Relaxed structures: Pm-3m SrMg(110) on F-43m ZnS(110)

3 cells of SrMg(110) on 4 of ZnS(110), with [1-11] along [1-10]; the film is strained by +4.9% and +4.9% in the plane and −2.9% along its normal. The learned potential PET-MAD placed the film on the substrate, for up to three pairs of terminations. DFT then relaxed up to 6 Å on each side of the interface, with the rest of the substrate held and the rest of the film rigid, and the same atoms of each slab alone.

The interface (12 Mg, 40 S, 12 Sr and 40 Zn atoms), relaxed in r2SCAN+rVV10:
104
Lattice="7.595 0 0 0 10.7409 0 0 0 40.96" pbc="T T F"
S 3.796 4.121 6.566
S 7.593 4.121 6.566
S 3.796 9.491 6.566
S 7.593 9.491 6.566
Zn 1.896 3.067 7.131
Zn 5.693 3.067 7.131
Zn 1.896 8.438 7.131
Zn 5.693 8.438 7.131
Zn 0.002 5.366 8.506
Zn 3.799 5.366 8.506
Zn 0.002 10.737 8.506
Zn 3.799 10.737 8.506
S 1.9 1.343 8.608
S 5.697 1.343 8.608
S 1.9 6.714 8.608
S 5.697 6.714 8.608
Zn 1.9 2.696 10.514
Zn 5.697 2.696 10.514
S 0.001 4.047 10.465
S 3.799 4.047 10.465
Zn 1.9 8.066 10.514
Zn 5.697 8.066 10.514
S 0.001 9.418 10.465
S 3.799 9.418 10.465
Zn 0 0 12.384
Zn 3.798 0 12.384
S 1.899 1.343 12.384
S 5.696 1.343 12.384
Zn 0 5.37 12.384
Zn 3.798 5.37 12.384
S 1.899 6.713 12.384
S 5.696 6.713 12.384
Zn 1.899 2.685 14.283
Zn 5.696 2.685 14.283
S 0 4.028 14.283
S 3.798 4.028 14.283
Zn 1.899 8.056 14.283
Zn 5.696 8.056 14.283
S 0 9.398 14.283
S 3.798 9.398 14.283
Zn 0 0 16.182
Zn 3.798 0 16.182
S 1.899 1.343 16.182
S 5.696 1.343 16.182
Zn 0 5.37 16.182
Zn 3.798 5.37 16.182
S 1.899 6.713 16.182
S 5.696 6.713 16.182
Zn 1.899 2.685 18.081
Zn 5.696 2.685 18.081
S 0 4.028 18.081
S 3.798 4.028 18.081
Zn 1.899 8.056 18.081
Zn 5.696 8.056 18.081
S 0 9.398 18.081
S 3.798 9.398 18.081
Zn 0.024 0.023 19.956
S 5.684 1.305 19.967
S 1.91 1.371 19.978
Zn 0.001 5.375 19.977
Zn 3.821 5.353 20.004
S 1.915 6.684 19.977
S 5.7 6.72 19.976
Zn 3.768 10.718 19.998
Zn 1.918 2.768 21.823
Zn 5.679 8.155 21.791
S 0.05 9.381 21.811
Zn 5.71 2.627 21.855
S 7.567 4.035 21.861
S 3.86 4.061 21.95
Zn 1.884 7.917 21.94
S 3.725 9.387 21.905
S 1.915 1.418 23.737
S 5.753 1.296 23.813
S 5.717 7.087 23.844
Zn 0.128 10.57 23.799
S 1.691 6.544 23.881
Zn 3.759 10.593 23.942
Zn 7.217 5.15 23.974
Zn 4.565 4.96 24.099
Mg 0.087 7.966 25.193
Sr 1.978 3.802 25.43
Mg 5.976 3.214 25.539
Sr 3.595 7.637 25.732
Mg 1.912 0.134 25.956
Sr 5.864 10.652 26.317
Mg 0.124 2.042 28.326
Sr 6.357 5.447 28.292
Mg 2.464 5.497 28.725
Sr 3.731 1.904 28.829
Sr 1.091 9.03 28.815
Mg 4.988 8.757 28.928
Sr 6.166 0.103 31.59
Sr 1.103 3.683 31.59
Sr 3.635 7.264 31.59
Mg 2.372 0.103 31.653
Mg 4.904 3.683 31.653
Mg 7.435 7.264 31.653
Mg 7.435 1.89 34.349
Mg 2.372 5.471 34.349
Mg 4.903 9.051 34.349
Sr 3.635 1.889 34.479
Sr 6.167 5.469 34.479
Sr 1.104 9.05 34.479

The strained slab of Pm-3m SrMg(110) alone (12 Mg and 12 Sr atoms), relaxed in r2SCAN+rVV10:
24
Lattice="7.595 0 0 0 10.7409 0 0 0 22.4" pbc="T T F"
Sr 6.171 0.057 6.881
Sr 1.108 3.637 6.881
Sr 3.64 7.217 6.881
Mg 2.375 0.057 7.028
Mg 4.906 3.637 7.028
Mg 7.438 7.218 7.028
Mg 7.443 1.848 9.693
Mg 2.38 5.428 9.693
Mg 4.911 9.008 9.693
Sr 3.642 1.849 9.789
Sr 6.173 5.429 9.789
Sr 1.11 9.009 9.789
Sr 6.172 0.06 12.63
Sr 1.109 3.641 12.63
Sr 3.64 7.221 12.63
Mg 2.378 0.06 12.693
Mg 4.909 3.641 12.693
Mg 7.441 7.221 12.693
Mg 7.441 1.847 15.388
Mg 2.377 5.428 15.388
Mg 4.909 9.008 15.388
Sr 3.641 1.846 15.519
Sr 6.173 5.426 15.519
Sr 1.109 9.007 15.519
